Relaxed structures from a DFT study of interstitial Cl in B4C (Cm)

They can include metastable forms and reference structures, such as a clean host or a free molecule. Learned potentials proposed many of the starting structures, and made any amorphous part.

A periodic cell (B252C63Cl, charge -2, net moment 1 μB), relaxed in r2SCAN:
316
Lattice="1.4589 0 13.2618 -10.6971 -8.391 -4.4211 10.6971 -8.391 4.4211" pbc="T T T"
B -8.295 -9.279 -3.069
B -8.275 -7.47 -3.06
B -5.327 -6.98 -2.198
B -5.42 -9.705 -2.103
B -6.213 -5.413 -1.756
B -4.46 -5.535 -1.699
B -4.516 -11.157 -1.618
B -8.863 -8.415 -1.605
B -6.304 -11.173 -1.503
C -5.372 -8.319 -1.311
B -2.206 -5.6 -0.855
B -2.219 -11.175 -0.845
B -6.708 -7.873 -0.688
C -3.555 -11.179 -0.335
C -8.031 -8.543 -0.275
C -3.542 -5.551 -0.343
C -2.552 -2.741 -0.062
C -2.637 -13.969 -0.013
B -4.451 -8.369 -0.016
C -2.681 -8.37 -0.038
C -6.987 -6.502 0
B 0.908 -15.335 0.532
B 0.887 -12.616 0.521
B -3.502 -12.537 0.53
B -7.882 -9.842 0.516
B -3.515 -9.808 0.511
B 0.869 -9.746 0.516
B 0.873 -7.031 0.515
B -3.558 -6.938 0.529
B 0.915 -4.16 0.508
B -3.324 -4.146 0.482
B 0.897 -1.423 0.523
B -8.197 -7.303 0.688
B -1.976 -14.872 1.344
B -1.985 -13.073 1.345
B 2.407 -12.057 1.315
B 2.377 -10.274 1.343
B -2.005 -9.277 1.332
B -2.022 -7.469 1.333
B 2.387 -6.504 1.336
B 2.408 -4.705 1.338
B -1.85 -3.619 1.322
B -1.916 -1.834 1.313
B -0.545 -15.856 1.427
B -0.561 -12.095 1.427
B -6.371 -10.326 1.353
B -0.577 -10.27 1.42
B -4.945 -9.342 1.438
B -0.575 -6.488 1.418
B -0.509 -4.667 1.413
B -0.53 -0.872 1.42
B -5.004 -7.582 1.515
B -6.59 -6.881 1.496
Cl -5.558 -4.875 1.665
B 0.965 -15.362 2.281
B -3.422 -12.557 2.275
B 0.97 -12.612 2.271
B 5.271 -9.858 2.339
B -7.81 -9.829 2.281
B -3.419 -9.816 2.266
B 0.934 -9.762 2.263
B 0.943 -7.016 2.263
B 5.314 -6.974 2.282
B -3.449 -6.945 2.283
B -3.189 -4.154 2.274
B 0.982 -4.177 2.259
B 5.322 -4.204 2.286
B 0.963 -1.418 2.266
B -8.001 -7.102 2.414
B -2.537 -13.973 2.792
B 1.817 -11.17 2.796
B -2.556 -8.38 2.786
B 6.181 -8.405 2.801
B 1.833 -5.604 2.781
B -2.413 -2.724 2.782
B 0.02 -11.191 2.89
B -4.337 -8.415 2.928
B 4.392 -8.403 2.914
B 0.036 -5.588 2.888
C 1.092 -13.998 3.112
C -3.299 -11.185 3.097
C 1.077 -8.385 3.095
C 5.459 -5.589 3.105
C -3.313 -5.525 3.089
C 1.114 -2.809 3.078
C 5.363 -11.24 3.156
C -7.721 -8.522 3.182
B -4.791 -5.502 3.266
B -0.243 -13.988 3.608
B -4.644 -11.185 3.568
B -9.053 -8.399 3.621
B -0.264 -8.397 3.57
B 8.505 -8.362 3.562
B 4.116 -5.601 3.573
B -0.205 -2.781 3.596
B 4.002 -11.762 3.784
C -1.599 -13.983 4.09
B 3.723 -13.439 4.118
C -5.977 -11.205 4.088
C 2.678 -11.119 4.102
C -1.603 -8.394 4.072
C 7.167 -8.353 4.064
C -6.035 -5.663 4.083
C 2.776 -5.613 4.073
C -1.534 -2.77 4.108
B 2.019 -14.055 4.422
B -2.441 -11.186 4.423
C -0.71 -11.189 4.391
B 6.381 -11.146 4.371
B -6.806 -8.429 4.449
C -5.071 -8.41 4.407
B 1.946 -8.382 4.423
C 3.682 -8.386 4.395
B -2.458 -5.587 4.402
C -0.699 -5.593 4.375
B 6.328 -5.587 4.426
B 1.945 -2.849 4.43
C 3.683 -2.831 4.41
B -1.584 -12.623 4.948
B -1.559 -9.752 4.943
B 2.828 -9.807 4.914
B 7.261 -9.704 4.919
B -5.935 -6.975 4.947
B -1.554 -7.025 4.923
B 2.825 -6.961 4.942
B 7.21 -7.013 4.947
B 2.823 -4.268 4.947
B -1.543 -4.159 4.932
B 2.688 -12.45 4.996
B -5.927 -9.847 4.961
B 4.344 -9.287 5.748
B -0.041 -4.715 5.75
B -0.108 -15.875 5.784
B -0.096 -12.087 5.753
B -0.05 -10.288 5.764
B 5.833 -10.198 5.844
B -4.421 -9.296 5.771
B -4.423 -7.497 5.757
B 4.336 -7.49 5.76
B -2.999 -6.504 5.83
B -0.043 -6.501 5.75
B -2.99 -4.681 5.836
B 4.33 -3.727 5.772
B -0.041 -0.898 5.786
B 1.245 -14.876 5.914
B 1.285 -13.071 5.908
B -3.014 -12.091 5.858
B 6.121 -11.876 5.892
B -3.005 -10.278 5.856
B -7.362 -9.317 5.878
B 1.386 -9.297 5.854
B -7.381 -7.503 5.862
B 1.382 -7.482 5.854
B 5.763 -6.501 5.857
B 5.758 -4.691 5.861
B 1.377 -3.749 5.856
B 1.375 -1.936 5.869
B -1.508 -12.607 6.7
B -5.848 -9.822 6.708
B -1.486 -9.765 6.692
B 2.907 -9.823 6.674
B 7.359 -9.703 6.686
B -5.861 -6.98 6.682
B -1.477 -7.019 6.67
B 2.898 -6.98 6.693
B 7.287 -6.995 6.695
B 2.894 -4.257 6.696
B -1.465 -4.174 6.674
B 2.678 -12.585 6.772
B -0.62 -11.191 7.217
B -4.976 -8.393 7.211
B 3.776 -8.4 7.2
B -0.599 -5.601 7.192
B 3.767 -2.837 7.217
B -2.413 -11.18 7.334
B -6.768 -8.396 7.336
B 1.98 -8.405 7.318
B 10.734 -8.381 7.322
B -2.382 -5.596 7.285
B 6.36 -5.59 7.328
B 1.973 -2.838 7.323
B 3.525 -14.092 7.38
B 1.817 -14 7.395
B 6.505 -11.097 7.353
C -1.381 -13.983 7.534
C -5.712 -11.199 7.528
C 3.052 -11.176 7.508
C -1.35 -8.386 7.508
C 7.426 -8.354 7.523
C -5.719 -5.594 7.476
C 3.038 -5.619 7.529
C -1.323 -2.806 7.511
B 1.682 -11.36 7.867
B -2.69 -8.392 7.992
B 6.074 -8.38 7.983
B 1.689 -5.61 7.981
C 0.36 -11.208 8.485
C -4.027 -8.39 8.496
C 4.735 -8.393 8.488
C 0.351 -5.596 8.485
C -3.129 -11.175 8.833
B 3.913 -11.197 8.809
C 5.672 -11.188 8.796
B -9.206 -8.376 8.838
C -7.477 -8.382 8.826
B -0.474 -8.396 8.828
C 1.258 -8.405 8.806
C 10 -8.384 8.829
B -4.818 -5.568 8.767
C -3.08 -5.575 8.751
B 3.903 -5.606 8.845
C 5.635 -5.599 8.822
B -0.457 -2.793 8.832
C 1.27 -2.801 8.81
B -0.537 -13.984 8.879
C 1.168 -13.992 8.864
B -4.854 -11.181 8.858
B 8.272 -8.38 8.853
B 4.774 -12.654 9.328
B 0.397 -9.849 9.342
B 4.778 -9.758 9.343
B -3.948 -7.005 9.327
B 0.403 -6.96 9.35
B -3.905 -4.127 9.258
B 0.344 -15.419 9.4
B -3.986 -12.615 9.38
B 0.353 -12.545 9.38
B 9.157 -9.811 9.381
B -3.995 -9.734 9.389
B 4.774 -7.039 9.366
B 9.117 -6.947 9.381
B 0.416 -4.232 9.351
B 4.774 -4.169 9.37
B 0.395 -1.352 9.363
B -2.446 -6.476 10.146
B -2.414 -4.665 10.111
B 1.876 -14.893 10.2
B 1.88 -13.086 10.187
B -2.487 -12.064 10.205
B 3.325 -12.101 10.242
B 6.283 -12.095 10.162
B -2.498 -10.258 10.21
B 3.329 -10.284 10.249
B 6.278 -10.293 10.168
B 1.901 -9.3 10.168
B 1.904 -7.498 10.176
B 6.273 -6.501 10.192
B -5.381 -6.449 10.207
B 6.274 -4.7 10.193
B -1.012 -3.699 10.249
B 1.917 -3.7 10.177
B 1.917 -1.899 10.175
B -1.085 -14.893 10.311
B -1.079 -13.066 10.305
B -5.434 -10.273 10.288
B -1.053 -9.296 10.262
B 7.694 -9.305 10.273
B -1.04 -7.476 10.253
B 7.68 -7.492 10.285
B 3.329 -6.513 10.273
B 3.332 -4.694 10.273
B -1.04 -1.889 10.271
B 0.449 -15.402 11.138
B 0.453 -12.557 11.124
B 4.841 -12.614 11.078
B 0.459 -9.812 11.101
B 4.839 -9.77 11.095
B 9.215 -9.812 11.122
B 0.47 -6.967 11.1
B 4.841 -7.026 11.117
B 9.176 -6.972 11.135
B 0.483 -4.216 11.101
B 4.844 -4.179 11.12
B 0.489 -1.368 11.101
B 1.336 -13.979 11.643
B 5.716 -11.186 11.602
B 1.335 -8.392 11.62
B 10.065 -8.385 11.65
B 5.714 -5.601 11.639
B 1.365 -2.795 11.617
B 3.92 -11.19 11.723
B -0.471 -8.38 11.732
B 3.923 -5.604 11.741
B -0.413 -2.778 11.719
B -0.467 -13.974 11.765
B 8.272 -8.401 11.76
C 0.582 -11.18 11.939
C 4.969 -8.403 11.941
C 0.599 -5.59 11.929
B 3.646 -13.979 12.407
B 8.023 -11.161 12.377
B 3.624 -8.403 12.414
B 7.978 -5.59 12.434
B 3.645 -2.784 12.42
C 2.307 -13.977 12.919
C 6.684 -11.142 12.863
C 2.282 -8.388 12.911
C 10.995 -8.373 12.946
C 6.646 -5.594 12.942
C 2.305 -2.787 12.917
C 3.188 -11.175 13.221
B 1.476 -5.589 13.248
C 3.208 -5.601 13.229
B 1.457 -11.182 13.256
B 5.834 -8.401 13.274
C 7.56 -8.399 13.258
B 6.702 -9.838 13.806
B 6.7 -6.961 13.799
B 5.333 -12.996 14.549
B 8.2 -9.318 14.638
B 8.202 -7.506 14.624
B 5.259 -9.308 14.709
B 5.261 -7.493 14.701
B 5.273 -3.701 14.704
B 6.898 -12.474 15.408
C 11.31 -8.395 16.365

A periodic cell (B252C63Cl, charge -1), relaxed in r2SCAN:
316
Lattice="1.4589 0 13.2618 -10.6971 -8.391 -4.4211 10.6971 -8.391 4.4211" pbc="T T T"
B -8.421 -9.11 -3.228
B -8.341 -7.396 -3.071
B -5.213 -9.626 -2.057
B -5.342 -6.961 -2.147
B -4.505 -11.209 -1.609
B -8.832 -8.389 -1.639
B -4.48 -5.557 -1.641
B -6.279 -5.576 -1.525
C -5.137 -8.263 -1.336
B -6.132 -10.771 -1.103
B -6.447 -8.841 -0.979
B -2.213 -5.59 -0.852
B -2.198 -11.194 -0.839
C -7.806 -8.46 -0.378
C -3.527 -11.198 -0.322
C -3.545 -5.584 -0.335
C -2.621 -13.988 -0.002
B -4.374 -8.358 0.018
C -2.639 -8.393 -0.016
C -2.625 -2.791 -0.014
B 0.834 -15.301 0.524
B -3.492 -12.559 0.541
B 0.872 -12.613 0.517
B -3.504 -9.824 0.533
B 0.871 -9.761 0.514
B -7.812 -7.077 0.466
B 0.82 -7.078 0.51
B -3.5 -6.942 0.535
B -3.492 -4.227 0.526
B 0.896 -4.137 0.504
B 0.771 -1.421 0.518
B -7.919 -9.737 0.594
B 2.387 -12.084 1.335
B 2.384 -10.289 1.336
B -1.992 -9.288 1.349
B -2.002 -7.487 1.345
B 2.308 -6.627 1.342
B -6.353 -6.497 1.332
B 2.325 -4.92 1.254
B -1.986 -3.688 1.349
B -1.986 -14.88 1.368
B -1.985 -13.087 1.359
B -0.568 -12.097 1.433
B -0.571 -10.281 1.43
B -4.937 -7.468 1.449
B -0.595 -6.51 1.419
B -0.566 -4.681 1.416
B -2.003 -1.884 1.36
B -0.603 -0.875 1.445
B -0.583 -15.847 1.451
B -6.39 -10.265 1.476
B -4.953 -9.282 1.458
B -7.789 -7.026 2.246
Cl 3.308 -2.817 2.154
B 0.938 -15.34 2.286
B -3.425 -12.569 2.285
B 0.952 -12.607 2.266
B 5.336 -12.54 2.268
B -7.839 -9.763 2.337
B -3.429 -9.809 2.279
B 0.946 -9.773 2.264
B 5.334 -9.82 2.27
B 0.889 -7.053 2.274
B -3.423 -6.962 2.282
B 5.323 -6.985 2.278
B 5.462 -4.399 2.265
B -3.427 -4.217 2.273
B 0.932 -4.204 2.267
B 0.918 -1.397 2.26
B -2.547 -13.99 2.803
B 1.825 -11.189 2.782
B -2.55 -8.386 2.794
B 6.199 -8.397 2.792
B 1.781 -5.64 2.799
B -2.567 -2.794 2.796
B 0.027 -11.19 2.894
B -4.342 -8.381 2.913
B 4.408 -8.406 2.898
B 0.007 -5.608 2.897
C 1.081 -13.967 3.103
C -3.308 -11.187 3.102
C 5.464 -11.18 3.105
C -7.683 -8.369 3.119
C 1.064 -8.418 3.102
C 5.595 -5.66 3.127
C -3.297 -5.587 3.104
B 4.15 -5.346 3.114
C 1.02 -2.798 3.12
B -0.259 -13.986 3.581
B -4.649 -11.196 3.589
B 4.117 -11.189 3.572
B -9.021 -8.383 3.597
B -0.271 -8.402 3.586
B 8.464 -8.389 3.563
B -4.644 -5.594 3.567
B -0.319 -2.798 3.6
C 2.878 -5.562 3.972
C -1.597 -13.994 4.088
C -5.98 -11.2 4.115
C 2.775 -11.192 4.069
C -1.61 -8.389 4.088
C 7.139 -8.393 4.091
C -5.982 -5.593 4.071
C -1.647 -2.797 4.102
B 1.973 -14.005 4.406
C 3.702 -13.994 4.381
B -2.433 -11.192 4.418
C -0.695 -11.19 4.386
B 6.333 -11.185 4.422
B -6.8 -8.382 4.422
C -5.068 -8.385 4.4
B 1.966 -8.377 4.4
C 3.693 -8.388 4.376
B 10.637 -8.354 4.424
B -2.435 -5.591 4.427
C -0.708 -5.592 4.392
B 6.35 -5.627 4.452
B 1.914 -2.788 4.473
C 3.747 -2.743 4.612
B -1.551 -12.628 4.938
B 2.83 -12.558 4.932
B -1.561 -9.756 4.941
B 2.824 -9.825 4.927
B -1.559 -7.028 4.947
B -5.93 -6.948 4.941
B 2.885 -6.911 4.874
B 2.854 -4.237 4.928
B -5.934 -9.825 4.953
B 7.195 -9.751 4.951
B 7.218 -7.04 4.967
B -1.564 -4.159 4.953
B -0.036 -12.093 5.747
B -0.041 -10.286 5.749
B 4.331 -9.292 5.748
B 4.345 -7.491 5.744
B -0.035 -15.896 5.763
B 1.405 -14.923 5.821
B 1.388 -13.093 5.835
B 4.337 -13.088 5.755
B -3 -12.113 5.842
B 5.755 -12.097 5.85
B -7.377 -9.288 5.842
B -4.423 -9.279 5.772
B 1.383 -9.288 5.831
B -7.376 -7.474 5.842
B -4.426 -7.481 5.766
B 1.4 -7.459 5.811
B -0.041 -6.49 5.753
B -0.046 -4.695 5.76
B 4.333 -3.703 5.849
B -0.054 -0.913 5.781
B -3.003 -10.285 5.852
B 5.749 -10.281 5.851
B -3.001 -6.499 5.858
B 5.766 -6.516 5.862
B -3.002 -4.684 5.86
B 5.759 -4.696 5.872
B 1.385 -3.724 5.859
B 1.358 -1.899 5.896
B -1.472 -12.614 6.68
B 2.897 -12.569 6.679
B -5.874 -9.818 6.683
B -1.48 -9.771 6.686
B 2.893 -9.812 6.674
B 7.257 -9.765 6.7
B -5.865 -6.963 6.694
B -1.478 -7.014 6.69
B 2.905 -6.964 6.651
B 7.281 -7.024 6.707
B -1.478 -4.17 6.698
B 2.887 -4.235 6.709
B 3.77 -13.989 7.197
B -0.598 -11.192 7.194
B -4.991 -8.38 7.212
B 3.766 -8.393 7.185
B -0.602 -5.592 7.209
B 1.977 -13.995 7.302
C -5.684 -11.267 7.339
B -2.392 -11.201 7.312
B 6.339 -11.19 7.321
B -6.815 -8.375 7.314
B 1.974 -8.383 7.294
B 10.738 -8.382 7.337
B -2.399 -5.588 7.324
B 6.357 -5.611 7.325
B 3.745 -2.806 7.281
B 1.962 -2.811 7.359
C -1.333 -13.984 7.506
C 3.023 -11.19 7.503
C -1.351 -8.394 7.504
C 7.403 -8.396 7.532
C -5.737 -5.588 7.524
C 3.021 -5.618 7.51
C -1.345 -2.801 7.534
B 1.681 -11.187 7.977
B -2.691 -8.375 7.986
B 6.054 -8.398 7.987
B 1.683 -5.598 7.995
C 0.343 -11.189 8.486
C -4.025 -8.357 8.494
C 4.711 -8.411 8.477
C 0.345 -5.587 8.503
B -4.824 -11.184 8.591
B -0.481 -13.98 8.834
C 1.253 -13.988 8.804
C -3.125 -11.205 8.801
B 3.887 -11.193 8.83
C 5.62 -11.192 8.812
B -0.487 -8.39 8.825
C 1.246 -8.39 8.795
B 8.275 -8.398 8.848
C 10.008 -8.399 8.825
C -7.604 -8.297 8.777
B -4.852 -5.574 8.839
C -3.114 -5.572 8.811
B 3.893 -5.626 8.821
C 5.629 -5.628 8.795
C 1.25 -2.806 8.834
B -0.473 -2.796 8.857
B -3.969 -12.638 9.298
B 0.379 -9.829 9.347
B 4.767 -7.057 9.343
B 4.772 -4.203 9.341
B 0.384 -15.418 9.363
B 4.762 -12.627 9.359
B 0.395 -12.546 9.352
B 4.758 -9.758 9.354
B 9.135 -9.831 9.38
B -4.045 -9.715 9.38
B -3.978 -7.002 9.367
B 0.388 -6.956 9.352
B 9.149 -6.963 9.37
B 0.4 -4.229 9.381
B -3.971 -4.14 9.358
B 0.402 -1.365 9.381
B -5.723 -10.119 9.621
B 1.896 -14.88 10.177
B 1.899 -13.084 10.172
B -2.475 -12.084 10.164
B 6.27 -12.089 10.184
B -2.506 -10.282 10.174
B 6.267 -10.287 10.181
B 1.886 -9.3 10.165
B 1.894 -7.504 10.167
B -2.467 -6.459 10.17
B 6.274 -6.526 10.165
B -2.461 -4.661 10.184
B 3.324 -4.719 10.25
B 6.275 -4.736 10.156
B 1.926 -3.704 10.191
B 1.922 -1.899 10.19
B -1.061 -14.883 10.267
B -1.046 -13.062 10.266
B 3.318 -12.099 10.264
B 3.312 -10.284 10.262
B -1.071 -9.295 10.252
B 7.695 -9.303 10.281
B -1.059 -7.475 10.258
B 7.702 -7.492 10.274
B -5.419 -6.468 10.275
B 3.322 -6.532 10.25
B -1.03 -3.692 10.291
B -1.03 -1.89 10.292
B 4.833 -4.217 11.047
B 0.454 -15.396 11.107
B 0.463 -12.557 11.102
B 4.831 -12.611 11.11
B 0.443 -9.818 11.096
B 4.826 -9.77 11.107
B 9.21 -9.818 11.127
B 0.459 -6.973 11.099
B 4.834 -7.042 11.096
B 9.225 -6.974 11.113
B 0.496 -4.21 11.13
B 0.496 -1.38 11.129
B 1.333 -13.974 11.619
B 5.705 -11.187 11.625
B 1.32 -8.404 11.61
B 10.09 -8.397 11.64
B 5.708 -5.626 11.601
B -0.46 -13.979 11.746
B 3.908 -11.191 11.735
B -0.473 -8.39 11.735
B 8.294 -8.395 11.748
B 3.905 -5.625 11.716
B 1.45 -2.796 11.655
B -0.409 -2.794 11.769
C 0.595 -11.186 11.927
C 4.956 -8.404 11.943
C 0.584 -5.604 11.925
B 3.617 -13.978 12.424
B 8.005 -11.189 12.417
B 3.607 -8.397 12.41
B 8.015 -5.627 12.374
B 3.974 -2.574 12.776
C 2.27 -13.959 12.911
C 6.661 -11.18 12.907
C 2.259 -8.418 12.897
C 11.032 -8.395 12.933
C 6.679 -5.636 12.873
C 2.432 -2.753 12.94
C 3.19 -11.188 13.23
C 7.574 -8.402 13.236
C 3.144 -5.665 13.195
B 1.448 -5.6 13.245
B 1.456 -11.187 13.256
B 5.838 -8.403 13.258
B 6.722 -9.833 13.782
B 6.711 -6.971 13.776
B 8.233 -9.297 14.611
B 8.217 -7.494 14.596
B 5.28 -13.053 14.688
B 5.277 -9.318 14.693
B 5.255 -7.511 14.699
B 5.336 -4.367 14.746
C 11.26 -8.375 16.347

A periodic cell (B252C63Cl, charge +1), relaxed in r2SCAN with forces of up to 0.12 eV/Å left:
316
Lattice="1.4589 0 13.2618 -10.6971 -8.391 -4.4211 10.6971 -8.391 4.4211" pbc="T T T"
B -8.317 -9.31 -3.077
B -8.318 -7.505 -3.079
B -5.319 -12.602 -2.158
B -5.367 -9.761 -2.151
B -5.375 -7.012 -2.15
B -4.474 -11.173 -1.635
B -8.881 -8.409 -1.632
B -4.504 -5.581 -1.64
B -6.27 -11.193 -1.521
B -6.306 -5.592 -1.522
C -5.243 -8.384 -1.323
B -2.203 -11.177 -0.847
B -6.587 -8.39 -0.848
B -2.187 -5.561 -0.819
C -3.539 -11.164 -0.338
C -7.929 -8.395 -0.347
C -3.55 -5.543 -0.341
C -2.888 -2.649 -0.07
C -2.642 -13.966 -0.026
B -4.369 -8.37 -0.005
C -2.636 -8.373 -0.029
B 0.874 -15.358 0.52
B 0.869 -12.641 0.523
B -3.501 -12.525 0.519
B -7.875 -9.755 0.516
B -3.498 -9.806 0.522
B 0.887 -9.787 0.518
B 0.991 -7.13 0.505
B -7.885 -7.034 0.52
B -3.486 -6.927 0.516
B -3.711 -4.194 0.502
B 0.88 -1.46 0.517
B -2 -14.872 1.344
B -1.996 -13.074 1.34
B 2.38 -12.109 1.345
B -6.366 -10.273 1.343
B 2.392 -10.308 1.34
B -1.986 -9.281 1.339
B -1.965 -7.484 1.335
B 2.491 -6.58 1.326
B -6.378 -6.483 1.34
B 2.584 -4.796 1.345
Cl -0.88 -3.517 1.287
B -2.512 -3.364 1.326
B -0.571 -15.862 1.431
B -0.574 -12.101 1.427
B -0.567 -10.284 1.425
B -4.94 -9.277 1.429
B -4.938 -7.455 1.424
B -0.45 -6.62 1.418
B -0.633 -0.867 1.438
B -0.114 -4.986 1.453
B 5.315 -9.806 2.249
B 5.338 -6.968 2.249
B 0.948 -15.37 2.27
B 0.939 -12.627 2.269
B 5.304 -12.56 2.258
B -3.43 -12.537 2.265
B -7.809 -9.763 2.268
B -3.425 -9.789 2.27
B 0.954 -9.795 2.267
B 1.058 -7.101 2.277
B -7.812 -7.019 2.27
B -3.414 -6.932 2.259
B 1.227 -4.272 2.287
B -3.605 -4.146 2.301
B 0.939 -1.452 2.271
B -2.56 -13.962 2.787
B 1.809 -11.208 2.788
B -2.543 -8.368 2.785
B 6.189 -8.376 2.762
B 1.996 -5.689 2.797
B 0.018 -11.199 2.896
B -4.344 -8.365 2.897
B 4.403 -8.395 2.892
B 0.205 -5.692 2.947
B -2.782 -2.656 2.859
C 1.065 -14.001 3.095
C -3.299 -11.164 3.092
C 5.353 -11.173 3.056
C -7.68 -8.391 3.095
C 1.098 -8.443 3.105
C 5.493 -5.588 3.066
C -3.312 -5.539 3.072
C 1.1 -2.876 3.082
B -0.307 -2.81 3.429
B 4.019 -11.179 3.545
B -0.278 -13.983 3.572
B -4.64 -11.177 3.573
B -9.022 -8.392 3.571
B -0.25 -8.416 3.575
B 8.448 -8.361 3.576
B -4.651 -5.587 3.582
B 4.182 -5.608 3.606
C -1.648 -2.758 3.999
C -1.614 -13.975 4.079
C -5.978 -11.184 4.078
C 2.714 -11.19 4.108
C -1.592 -8.38 4.072
C 7.096 -8.323 4.061
C -5.994 -5.588 4.076
C 2.855 -5.618 4.126
B 1.926 -13.995 4.42
C 3.657 -13.981 4.392
B -2.43 -11.175 4.413
C -0.698 -11.184 4.39
B 6.152 -11.114 4.401
B -6.809 -8.391 4.415
C -5.073 -8.377 4.387
B 1.936 -8.398 4.435
C 3.661 -8.391 4.401
B 10.682 -8.4 4.418
B -2.412 -5.566 4.383
C -0.65 -5.593 4.377
B 6.324 -5.568 4.413
B 1.948 -2.808 4.418
C 3.687 -2.799 4.391
B -1.561 -12.614 4.939
B -5.926 -9.822 4.936
B -1.556 -9.743 4.939
B 7.008 -9.628 4.939
B -5.942 -6.951 4.941
B -1.548 -7.016 4.926
B 7.182 -6.988 4.94
B -1.546 -4.128 4.899
B 2.771 -12.554 4.95
B 2.771 -9.828 4.96
B 2.824 -6.967 4.963
B 2.835 -4.237 4.952
B -4.415 -9.276 5.75
B -0.041 -4.673 5.749
B -0.051 -0.909 5.748
B -0.049 -15.89 5.756
B 4.258 -13.077 5.764
B -2.999 -12.085 5.842
B -0.057 -12.084 5.76
B -2.999 -10.268 5.845
B -0.056 -10.282 5.761
B 8.453 -10.03 5.811
B 4.243 -9.269 5.773
B -4.424 -7.476 5.752
B 4.313 -7.487 5.785
B -2.997 -6.482 5.824
B -0.048 -6.478 5.76
B -2.996 -4.662 5.819
B 5.749 -4.658 5.844
B 4.333 -3.679 5.765
B 1.374 -1.893 5.841
B 1.366 -14.906 5.851
B 1.346 -13.091 5.856
B 5.602 -12.043 5.854
B 5.603 -10.226 5.853
B -7.371 -9.308 5.854
B 1.345 -9.284 5.864
B -7.38 -7.489 5.854
B 1.361 -7.47 5.853
B 5.738 -6.476 5.852
B 1.385 -3.706 5.851
B -1.487 -12.603 6.687
B 2.848 -12.566 6.701
B -5.837 -9.811 6.682
B -1.485 -9.754 6.688
B 2.845 -9.805 6.708
B 7.054 -9.648 6.723
B -5.862 -6.968 6.689
B -1.487 -7 6.679
B 2.872 -6.961 6.705
B 7.249 -6.973 6.691
B -1.482 -4.152 6.668
B 2.899 -4.213 6.698
B 3.747 -13.983 7.21
B -0.615 -11.181 7.206
B -4.977 -8.384 7.204
B 3.726 -8.386 7.224
B -0.613 -5.576 7.201
B 3.769 -2.788 7.211
B 1.954 -13.995 7.326
B -2.401 -11.176 7.316
B 6.184 -11.117 7.348
B -6.778 -8.399 7.321
B 1.941 -8.376 7.331
B 10.716 -8.399 7.326
B -2.407 -5.579 7.304
B 6.338 -5.561 7.31
B 1.972 -2.797 7.327
C -1.336 -13.982 7.507
C -5.657 -11.192 7.495
C 2.988 -11.187 7.525
C -1.353 -8.373 7.512
C -5.734 -5.595 7.513
C 3.016 -5.585 7.526
C -1.349 -2.793 7.516
C 7.337 -8.303 7.556
B 1.649 -11.183 8
B -2.695 -8.385 7.989
B 6.002 -8.344 8.032
B 1.672 -5.582 7.999
C 0.317 -11.181 8.509
C -4.032 -8.388 8.497
C 4.663 -8.398 8.513
C 0.331 -5.583 8.503
B -0.48 -13.984 8.837
C 1.247 -13.992 8.819
B -4.821 -11.191 8.833
C -3.098 -11.176 8.813
C 5.544 -11.166 8.829
C -7.514 -8.411 8.812
B -0.489 -8.373 8.843
C 1.238 -8.378 8.823
B 8.26 -8.375 8.836
C 9.994 -8.387 8.807
B -4.865 -5.601 8.832
C -3.131 -5.588 8.805
B 3.891 -5.588 8.842
C 5.627 -5.586 8.799
B -0.482 -2.8 8.844
C 1.247 -2.8 8.83
B 3.839 -11.186 8.861
B 9.138 -9.819 9.339
B 0.384 -15.425 9.364
B -3.93 -12.619 9.351
B 4.737 -12.619 9.367
B 0.391 -12.549 9.366
B 0.374 -9.818 9.367
B -3.978 -9.746 9.362
B 4.718 -9.747 9.381
B -3.984 -7.03 9.36
B 4.765 -7.027 9.353
B 0.389 -6.941 9.373
B 9.141 -6.948 9.36
B -3.997 -4.161 9.352
B 0.383 -4.236 9.383
B 4.769 -4.155 9.359
B 0.393 -1.363 9.373
B 1.893 -14.894 10.188
B 1.894 -13.094 10.19
B -2.44 -12.068 10.18
B 6.258 -12.079 10.167
B -2.466 -10.27 10.182
B 6.25 -10.281 10.177
B 1.883 -9.285 10.187
B 1.901 -7.483 10.194
B -2.479 -6.484 10.184
B 6.294 -6.495 10.154
B -2.49 -4.685 10.18
B 6.29 -4.693 10.159
B 1.893 -3.707 10.207
B 1.897 -1.903 10.205
B -1.056 -14.891 10.268
B -1.043 -13.072 10.271
B 3.303 -12.102 10.289
B -5.422 -10.295 10.267
B 3.292 -10.281 10.294
B -1.057 -9.28 10.277
B 7.689 -9.298 10.259
B -1.054 -7.464 10.283
B 7.706 -7.48 10.267
B -5.433 -6.513 10.267
B 3.338 -6.505 10.276
B 3.333 -4.688 10.288
B -1.064 -3.706 10.286
B -1.053 -1.887 10.274
B 0.45 -15.407 11.115
B 0.465 -12.565 11.112
B 4.832 -12.613 11.111
B 0.455 -9.809 11.114
B 4.826 -9.77 11.118
B 9.209 -9.817 11.098
B 0.463 -6.962 11.13
B 4.879 -7.027 11.085
B 9.221 -6.969 11.108
B 4.87 -4.178 11.101
B 0.458 -1.374 11.132
B 0.45 -4.218 11.153
B 1.332 -13.992 11.633
B 5.706 -11.191 11.624
B 1.338 -8.396 11.634
B 10.089 -8.399 11.623
B 5.758 -5.6 11.602
B -0.463 -13.979 11.743
B -0.458 -8.382 11.748
B 8.297 -8.394 11.732
B 3.995 -5.63 11.72
B 1.342 -2.811 11.667
B 3.908 -11.198 11.753
B -0.514 -2.762 11.763
C 0.595 -11.189 11.933
C 5 -8.386 11.923
C 0.631 -5.597 11.998
B 3.62 -13.991 12.41
B 8.002 -11.191 12.403
B 3.656 -8.447 12.377
B 8.023 -5.599 12.403
B 3.7 -2.785 12.359
C 2.283 -13.999 12.921
C 6.662 -11.195 12.907
C 2.323 -8.457 12.893
C 11.034 -8.398 12.922
C 6.687 -5.596 12.908
C 2.381 -2.848 12.913
C 3.196 -11.213 13.242
B 5.864 -8.401 13.241
C 7.588 -8.4 13.223
B 1.641 -5.7 13.216
C 3.358 -5.692 13.21
B 1.459 -11.203 13.257
B 2.628 -4.288 13.728
B 6.725 -9.835 13.769
B 6.73 -6.961 13.765
B 8.226 -9.295 14.6
B 8.229 -7.495 14.587
B 5.257 -13.092 14.684
B 5.278 -9.31 14.671
B 5.318 -7.524 14.674
B 5.354 -3.723 14.686
C 11.257 -8.389 16.371
